Relaxed structures: Zr on SiGe(110)

The contact is strained to fit the semiconductor's face, in one or more orientations, and the learned potential PET-MAD chose the terminations. DFT then relaxed each cell, with the semiconductor's middle held.

A periodic cell with two interfaces (Ge52Si52Zr63), relaxed in r2SCAN:
167
Lattice="7.8412 5.5446 0 -7.8412 5.5446 0 3.2449 -0.909 40.3961" pbc="T T T"
Si -1.96 2.772 0
Si 1.96 2.772 0
Ge -3.921 4.158 0
Ge 0 4.158 0
Ge 3.921 4.158 0
Si -1.96 8.317 0
Si 1.96 8.317 0
Ge 0 9.703 0
Ge 1.96 1.386 1.96
Si -3.921 5.545 1.96
Si 0 5.545 1.96
Si 3.921 5.545 1.96
Si 7.841 5.545 1.96
Ge -1.96 6.931 1.96
Ge 1.96 6.931 1.96
Ge 5.881 6.931 1.96
Si -1.96 2.772 3.921
Si 1.96 2.772 3.921
Ge -3.921 4.158 3.921
Ge 0 4.158 3.921
Ge 3.921 4.158 3.921
Si -1.96 8.317 3.921
Si 1.96 8.317 3.921
Ge 0 9.703 3.921
Si -3.987 5.653 5.729
Ge -1.954 6.899 5.79
Ge 1.897 1.462 5.945
Si 0.036 5.564 5.883
Ge 2.021 6.914 5.869
Ge 5.888 6.871 5.892
Si 3.935 5.453 5.988
Si 7.855 5.489 5.958
Si -1.863 2.957 7.64
Ge -3.865 4.239 7.586
Si -2.199 8.044 7.843
Si 1.954 8.218 7.92
Si 1.899 2.819 7.979
Ge 0.029 4.369 7.969
Ge -0.142 9.515 7.981
Ge 3.922 4.212 8.124
Si -3.368 6.159 8.971
Si 2.336 6.604 9.612
Zr -0.555 6.685 9.616
Ge 1.506 1.288 9.94
Ge -2.355 2.366 9.883
Zr -5.127 4.192 10.233
Si -0.131 10.163 10.337
Ge -2.317 4.833 10.746
Zr 4.645 5.335 10.706
Zr 0.065 3.636 11.238
Si -0.838 1.112 11.4
Ge -1.69 8.516 11.404
Zr -3.972 6.949 11.483
Si 0.985 6.117 11.589
Ge 2.756 3.805 11.889
Ge 3.235 7.397 11.924
Zr 0.791 8.599 12.717
Si -5.698 5.402 12.769
Zr -3.458 4.049 13.128
Zr -1.268 6.296 13.188
Zr 1.485 2.228 13.737
Zr 5.376 6.677 13.682
Zr 5 3.509 13.793
Zr 2.021 5.424 13.887
Ge -0.802 3.661 14.042
Ge 7.765 5.376 13.991
Si -3.836 6.504 14.314
Si 2.8 7.908 14.454
Zr -5.646 4.767 15.627
Zr -2.497 4.622 16.051
Zr -0.629 1.754 16.242
Zr 0.802 7.377 16.204
Zr 3.962 4.736 16.323
Zr 7.055 4.392 16.405
Zr 0.614 4.475 16.456
Zr 2.609 2.113 16.554
Zr -2.296 7.537 16.588
Zr 4.07 7.512 16.725
Zr 0.909 0.265 18.642
Zr -3.864 5.821 18.749
Zr -0.681 5.85 18.773
Zr 2.381 8.777 18.794
Zr -2.083 3.221 18.936
Zr 5.733 5.846 18.884
Zr 2.365 5.817 18.961
Zr 0.92 3.152 19.148
Zr 4.143 3.262 19.228
Zr -0.611 8.718 19.293
Zr 4.129 7.087 21.262
Zr 2.48 1.734 21.447
Zr -2.24 7.023 21.447
Zr -0.657 1.507 21.475
Zr -3.74 4.317 21.457
Zr -0.49 4.388 21.499
Zr 1.106 10.058 21.547
Zr 0.865 7.184 21.56
Zr 5.755 4.424 21.779
Zr 2.534 4.826 22.119
Zr 4.049 2.992 23.878
Zr -4.254 5.649 23.877
Zr 2.627 8.213 23.867
Zr -2.077 3.04 24.008
Zr -0.834 5.935 24.043
Zr 0.959 3.081 24.052
Zr 8.163 5.879 24.255
Zr -0.589 8.622 24.477
Zr 5.194 5.553 24.635
Zr 2.125 5.551 25.677
Si 5.19 1.619 25.956
Ge 1.767 9.777 26.029
Si -0.333 4.37 26.106
Ge 4.121 7.477 26.099
Zr 2.36 1.418 26.406
Ge 3.989 3.709 26.618
Zr -3.239 4.637 26.567
Zr -1.107 1.951 26.926
Zr -0.299 6.878 27.314
Zr 7.255 4.565 27.354
Ge 2.277 6.914 28.277
Zr 1.539 4.057 28.405
Ge -1.221 4.36 28.421
Zr 4.628 5.528 28.448
Si 4.447 8.27 28.547
Ge 1.017 1.293 28.66
Zr 4.214 1.542 28.897
Zr 2.089 9.716 28.918
Si 6.66 2.735 29.337
Zr -1.223 2.099 30.195
Si -3.431 4.44 30.329
Si 3.45 3.818 30.369
Si 7.037 4.821 30.424
Si 1.92 5.833 30.503
Zr -1.019 5.839 30.601
Ge 1.353 0.334 30.908
Ge 4.44 6.021 31.063
Si 1.288 7.411 32.331
Si 5.22 1.628 32.425
Ge 7.064 3.253 32.411
Ge 3.258 8.935 32.414
Ge -0.653 3.49 32.477
Ge 3.313 3.073 32.619
Si 1.215 1.912 32.67
Si 5.167 7.492 32.761
Ge 1.306 6.086 34.43
Si 3.244 4.626 34.487
Si 7.166 4.583 34.485
Si -4.614 4.664 34.485
Si -0.66 4.671 34.547
Ge -2.625 6.027 34.528
Ge 1.24 0.46 34.563
Ge 5.225 5.97 34.589
Si 1.285 1.863 36.475
Si 5.205 1.863 36.475
Ge -0.676 3.249 36.475
Ge 3.245 3.249 36.475
Ge 7.166 3.249 36.475
Si 1.285 7.408 36.475
Si 5.205 7.408 36.475
Ge 3.245 8.794 36.475
Ge 1.285 0.477 38.436
Si -4.596 4.636 38.436
Si -0.676 4.636 38.436
Si 3.245 4.636 38.436
Si 7.166 4.636 38.436
Ge -2.636 6.022 38.436
Ge 1.285 6.022 38.436
Ge 5.205 6.022 38.436

A periodic cell with two interfaces (Ge43Si45Zr42), relaxed in r2SCAN:
130
Lattice="3.9206 5.5446 0 -7.8412 5.5446 0 -3.2323 0.9101 41.5093" pbc="T T T"
Si -1.96 2.772 0
Si 1.96 2.772 0
Ge -3.921 4.158 0
Ge 0 4.158 0
Si -1.96 8.317 0
Ge -3.921 9.703 0
Ge -1.96 1.386 1.96
Si -7.841 5.545 1.96
Si -3.921 5.545 1.96
Si 0 5.545 1.96
Ge -5.881 6.931 1.96
Ge -1.96 6.931 1.96
Si -1.96 2.772 3.921
Ge -3.921 4.158 3.921
Ge 0 4.158 3.921
Si -5.881 8.317 3.921
Si -1.96 8.317 3.921
Ge -3.921 9.703 3.921
Ge -1.95 1.393 5.868
Si -7.845 5.526 5.879
Si -3.941 5.529 5.888
Si 0.015 5.55 5.873
Ge -5.889 6.917 5.874
Ge -1.969 6.911 5.899
Si -1.96 2.846 7.763
Ge -3.973 4.124 7.835
Ge 0.023 4.171 7.825
Si -5.881 8.303 7.832
Ge -3.9 9.639 7.812
Si -1.976 8.203 7.932
Si -7.928 5.607 9.648
Ge -1.959 1.545 9.711
Si 0.073 5.626 9.715
Ge -5.865 6.815 9.741
Si -3.936 5.374 9.913
Ge -1.96 6.891 10.005
Si -4.378 3.645 11.562
Ge -4.425 10.012 11.693
Si -5.927 8.171 11.761
Ge 0.683 4.766 11.861
Ge -2.113 2.628 12.017
Zr -2.728 7.629 12.613
Zr -6.01 5.575 12.73
Si -1.699 5.205 13.67
Ge -0.19 7.382 13.696
Si -3.907 4.446 13.767
Zr 0.087 3.099 13.893
Zr 2.241 6.012 13.888
Si -5.239 7.71 14.141
Si -3.656 9.652 14.283
Zr -3.578 6.281 15.701
Zr -1.619 8.889 15.735
Zr -2.472 3.219 15.764
Zr -0.313 5.79 15.949
Zr -6.914 6.28 15.952
Zr -5.193 9.2 16.37
Ge -1.756 0.734 16.899
Ge 0.039 3.288 16.933
Zr -4.765 4.904 18.126
Zr -3.145 7.915 18.443
Zr -1.893 5.076 18.457
Zr -0.114 7.554 18.47
Zr 1.039 4.837 19.086
Zr -7.706 5.133 19.109
Zr -6.041 7.511 19.053
Zr -1.121 2.192 19.186
Zr -3.966 6.216 20.939
Zr -5.87 3.676 21.069
Zr -3.032 3.593 21.162
Zr -0.881 6.184 21.318
Zr -4.814 9.014 21.715
Zr -1.73 0.773 21.826
Zr -0.198 3.321 21.925
Zr -6.547 6.53 22.191
Zr -3.703 2.056 23.731
Zr -3.018 7.469 23.668
Zr -6.63 10.25 24.049
Zr -4.991 4.494 24.051
Zr -1.788 4.722 24.083
Zr -7.705 4.903 24.638
Zr -1.216 1.763 25.088
Zr -5.886 7.528 25.288
Si -3.629 5.935 25.803
Si -3.385 8.328 26.338
Si -0.044 4.061 26.37
Zr -1.07 6.804 26.492
Zr -2.669 3.646 26.933
Zr -5.615 4.645 27.278
Zr -5.235 9.869 27.478
Si -2.594 1.079 27.831
Si -5.135 7.255 27.915
Zr -7.828 7.351 27.878
Ge -3.186 5.759 28.354
Si -4.341 2.586 28.899
Zr -0.572 5.169 29.231
Ge -6.943 5.214 29.507
Ge -1.958 2.851 29.618
Zr -3.055 8.055 29.629
Ge -6.417 8.686 29.754
Zr -5.513 11.138 30.347
Si -2.323 6.004 31.392
Ge -5.133 2.673 31.659
Si -7.07 6.44 31.675
Ge -5.061 7.78 31.655
Si 0.096 6.215 31.75
Ge -9.311 7.662 31.961
Ge -3.168 5.15 33.566
Si -5.213 9.202 33.631
Si -5.172 3.819 33.716
Ge -7.189 5.089 33.675
Ge -7.23 10.517 33.719
Si -1.347 3.611 33.802
Si 0.654 6.417 35.636
Si -7.154 6.45 35.637
Si -3.202 6.486 35.588
Ge -5.189 7.845 35.612
Ge -1.246 7.88 35.617
Ge -9.14 7.763 35.704
Si -5.193 3.682 37.589
Si -1.272 3.682 37.589
Ge -7.153 5.069 37.589
Ge -3.232 5.069 37.589
Si -5.193 9.227 37.589
Ge -7.153 10.613 37.589
Si -7.153 6.455 39.549
Si -3.232 6.455 39.549
Si 0.688 6.455 39.549
Ge -9.113 7.841 39.549
Ge -5.193 7.841 39.549
Ge -1.272 7.841 39.549
